Relaxed crystal structures

Pr2O2(CO3) (Fmm2), relaxed in r2SCAN:
{"group": "Fmm2", "cell": {"a": 5.692, "b": 14.13, "c": 5.543}, "sites": [["Pr", "8c", 0, 0.1628, 0], ["C", "4a", 0, 0, 0.4393], ["O", "4a", 0, 0, 0.2031], ["O", "8b", 0.25, 0.25, 0.2484], ["O", "8c", 0, 0.0797, 0.5501]]}

TlPr3O6 (Ia-3), relaxed in r2SCAN:
{"group": "Ia-3", "cell": {"a": 11.127}, "sites": [["Tl", "8b", 0.25, 0.25, 0.25], ["Pr", "24d", 0.9676, 0, 0.25], ["O", "48e", 0.3882, 0.153, 0.3772]]}

PrGeO (R-3m), relaxed in r2SCAN:
{"group": "R-3m", "cell": {"a": 4.005, "c": 25.662}, "sites": [["Pr", "6c", 0, 0, 0.1079], ["Ge", "6c", 0, 0, 0.3533], ["O", "6c", 0, 0, 0.2008]]}

PrGeO (R-3m), relaxed in r2SCAN:
{"group": "R-3m", "cell": {"a": 3.995, "c": 26.248}, "sites": [["Pr", "6c", 0, 0, 0.2246], ["Ge", "6c", 0, 0, 0.3539], ["O", "6c", 0, 0, 0.1317]]}
